Relaxed surfaces of Sr3Au4Al4 (I-43m)

Miller indices refer to the conventional cell with roughly a = 8.1 Å. A slab's termination, or an adsorbate's site, needn't be the most stable one. Unless it was free, the lattice is the bulk crystal's, which may come from another functional.

A (110) slab with Al6Au2Sr5 beyond the crystal's formula (Al10Au6Sr8), relaxed in r2SCAN:
24
Lattice="6.9445 0 0 -2.3148 6.5474 0 0 0 26.7404" pbc="T T F"
Sr 4.899 1.304 7.989
Sr -0.403 5.053 7.989
Al 1.409 1.992 8.251
Al 2.913 4.12 8.958
Au 4.936 3.342 10.448
Au 1.506 5.768 10.448
Al 2.89 1.581 10.558
Al 0.527 3.252 10.558
Sr 4.627 6.544 10.864
Al 2.891 4.088 11.99
Au 1.461 2.067 12.782
Sr 4.748 1.805 13.37
Sr 0.119 5.078 13.37
Au 3.776 5.34 13.959
Al 0.576 0.814 14.75
Sr 2.312 3.27 15.877
Al 5.205 4.854 16.183
Al 2.842 6.525 16.183
Au 2.621 0.069 16.293
Au -0.809 2.494 16.293
Al 0.598 0.846 17.783
Al 3.724 5.266 18.489
Sr 4.227 1.78 18.752
Sr 0.269 4.578 18.752

A (110) slab with Au2Sr2 beyond the crystal's formula (Al8Au10Sr8), relaxed in r2SCAN:
26
Lattice="6.9445 0 0 -2.3148 6.5474 0 0 0 28.1161" pbc="T T F"
Sr 5.197 2.09 8.309
Sr 0.239 5.597 8.309
Au 3.952 5.589 8.322
Au 1.429 2.021 8.984
Al 2.815 3.981 9.84
Al 2.887 1.442 11.087
Al 0.397 3.203 11.087
Au 4.848 3.145 11.322
Au 1.349 5.619 11.322
Sr 4.551 6.436 11.256
Al 2.81 3.974 12.777
Au 1.328 1.878 13.266
Sr 4.378 1.281 14.058
Sr -0.252 4.555 14.058
Au 3.642 5.151 14.85
Al 0.495 0.7 15.339
Au 5.979 2.346 16.794
Au 0.218 6.419 16.794
Sr 2.236 3.162 16.86
Al 5.202 4.716 17.03
Al 2.712 6.476 17.03
Al 0.5 0.708 18.276
Au 3.744 5.295 19.132
Au 1.637 2.315 19.794
Sr 4.868 2.323 19.807
Sr 0.567 5.364 19.807

A (110) slab with Al2Au8Sr7 beyond the crystal's formula (Al14Au20Sr16), relaxed in r2SCAN:
50
Lattice="8.0188 0 0 0 11.3404 0 0 0 28.1161" pbc="T T F"
Sr 0.866 2.198 8.342
Sr 0.866 9.142 8.342
Au 6.39 0 8.445
Au 3.153 5.67 8.417
Sr 4.8 2.859 8.486
Sr 4.8 8.482 8.486
Au 3.18 0 8.969
Au 6.347 5.67 9.026
Al 0.893 5.67 9.6
Al 6.89 4.15 11.045
Al 6.89 7.19 11.045
Al 2.823 1.445 11.096
Al 2.823 9.896 11.096
Au 1.338 3.496 11.224
Au 1.338 7.844 11.224
Sr 7.6 0 11.287
Sr 3.849 5.67 11.325
Au 5.271 2.26 11.561
Au 5.271 9.08 11.561
Al 0.831 5.67 12.697
Al 4.676 0 12.774
Au 2.086 0 13.252
Au 6.29 5.67 13.286
Sr 7.476 2.817 14.013
Sr 7.476 8.523 14.013
Sr 3.467 2.817 14.103
Sr 3.467 8.523 14.103
Au 2.281 5.67 14.831
Au 6.096 0 14.865
Al 0.667 0 15.343
Al 4.841 5.67 15.419
Au 1.261 2.26 16.555
Au 1.261 9.08 16.555
Sr 3.591 0 16.829
Sr 7.858 5.67 16.791
Au 5.348 3.496 16.892
Au 5.348 7.844 16.892
Al 6.833 1.445 17.02
Al 6.833 9.896 17.02
Al 2.881 4.15 17.071
Al 2.881 7.19 17.071
Al 4.903 5.67 18.516
Au 7.189 0 19.147
Au 2.338 5.67 19.09
Sr 0.79 2.859 19.63
Sr 0.79 8.482 19.63
Au 2.38 0 19.671
Au 7.163 5.67 19.699
Sr 4.876 2.198 19.774
Sr 4.876 9.142 19.774

A (110) slab with Au2Sr7 beyond the crystal's formula (Al12Au14Sr16), relaxed in r2SCAN:
42
Lattice="8.0188 0 0 0 11.3404 0 0 0 26.7404" pbc="T T F"
Sr 5.084 2.855 7.797
Sr 5.084 8.486 7.797
Sr 0.966 3.592 7.851
Sr 0.966 7.748 7.851
Au 6.613 5.67 8.312
Sr 7.706 0 10.332
Al 2.875 1.383 10.279
Al 2.875 9.957 10.279
Al 6.891 4.211 10.437
Al 6.891 7.129 10.437
Sr 3.742 5.67 10.467
Au 5.296 2.241 10.808
Au 5.296 9.099 10.808
Au 1.313 3.344 10.85
Au 1.313 7.996 10.85
Al 4.757 0 12.033
Al 0.768 5.67 12.02
Au 2.073 0 12.517
Au 6.147 5.67 12.57
Sr 3.433 2.793 13.354
Sr 7.443 2.793 13.386
Sr 3.433 8.547 13.354
Sr 7.443 8.547 13.386
Au 6.082 0 14.224
Au 2.137 5.67 14.17
Al 0.748 0 14.707
Al 4.777 5.67 14.72
Au 1.286 2.241 15.932
Au 5.322 3.344 15.89
Au 5.322 7.996 15.89
Au 1.286 9.099 15.932
Al 2.881 4.211 16.304
Sr 7.751 5.67 16.274
Al 2.881 7.129 16.304
Sr 3.696 0 16.409
Al 6.884 1.383 16.461
Al 6.884 9.957 16.461
Au 2.603 5.67 18.429
Sr 1.075 2.855 18.943
Sr 4.976 3.592 18.89
Sr 4.976 7.748 18.89
Sr 1.075 8.486 18.943

A (110) slab with Al2Au4Sr5 beyond the crystal's formula (Al6Au8Sr8), relaxed in r2SCAN:
22
Lattice="6.9445 0 0 -2.3148 6.5474 0 0 0 26.7404" pbc="T T F"
Sr 4.794 2.683 7.804
Sr 0.931 5.414 7.804
Au 1.471 2.08 8.312
Sr 4.486 6.344 10.294
Al 2.867 1.508 10.373
Al 0.466 3.206 10.373
Au 4.914 3.062 10.842
Au 1.249 5.654 10.842
Al 2.775 3.925 12.044
Au 1.224 1.731 12.493
Sr 4.313 1.189 13.37
Sr -0.316 4.463 13.37
Au 3.539 5.004 14.247
Al 0.46 0.651 14.696
Au 5.878 2.38 15.899
Au 0.284 6.335 15.899
Sr 2.171 3.07 16.447
Al 5.182 4.781 16.367
Al 2.781 6.48 16.367
Au 3.786 5.354 18.428
Sr 5.561 2.141 18.936
Sr 0.165 5.956 18.936

A (110) slab with Al2Au2Sr beyond the crystal's formula (Al10Au10Sr7), relaxed in r2SCAN:
27
Lattice="6.9445 0 0 -2.3148 6.5474 0 0 0 26.7404" pbc="T T F"
Sr 0.029 0.041 7.528
Al 2.957 1.837 7.543
Al 0.746 3.4 7.543
Au 5.147 3.246 7.952
Au 1.344 5.934 7.952
Al 2.937 4.153 9.105
Au 1.385 1.959 9.823
Sr 4.505 1.502 10.499
Sr -0.086 4.747 10.499
Au 3.699 5.231 11.236
Al 0.565 0.799 11.899
Au 6.012 2.433 13.37
Sr 2.282 3.227 13.37
Al 5.201 4.82 13.37
Au 0.29 6.479 13.37
Al 2.811 6.51 13.37
Al 0.565 0.799 14.842
Au 3.699 5.231 15.504
Sr 4.505 1.502 16.242
Sr -0.086 4.747 16.242
Au 1.385 1.959 16.917
Al 2.937 4.153 17.635
Au 5.147 3.246 18.789
Au 1.344 5.934 18.789
Sr 0.029 0.041 19.213
Al 2.957 1.837 19.197
Al 0.746 3.4 19.197
